Relaxed structures from a DFT study of gaseous GaO; name: gallium monoxide

They can include metastable forms and fragments. An ion may have rearranged or come apart. Learned potentials proposed many of the starting structures.

The neutral form of GaO (1 Ga and 1 O atoms, doublet), relaxed in ωB97X-D3(BJ):
2
pbc="F F F"
Ga 0.319 -0.459 -0.648
O -0.319 0.459 0.648

The cation of GaO (1 Ga and 1 O atoms, charge +1, triplet), relaxed in ωB97X-D3(BJ):
2
pbc="F F F"
Ga 0.33 -0.51 -0.707
O -0.33 0.51 0.707

The anion of GaO (1 Ga and 1 O atoms, charge -1, singlet), relaxed in ωB97X-D3(BJ):
2
pbc="F F F"
Ga 0.309 -0.446 -0.66
O -0.309 0.446 0.66
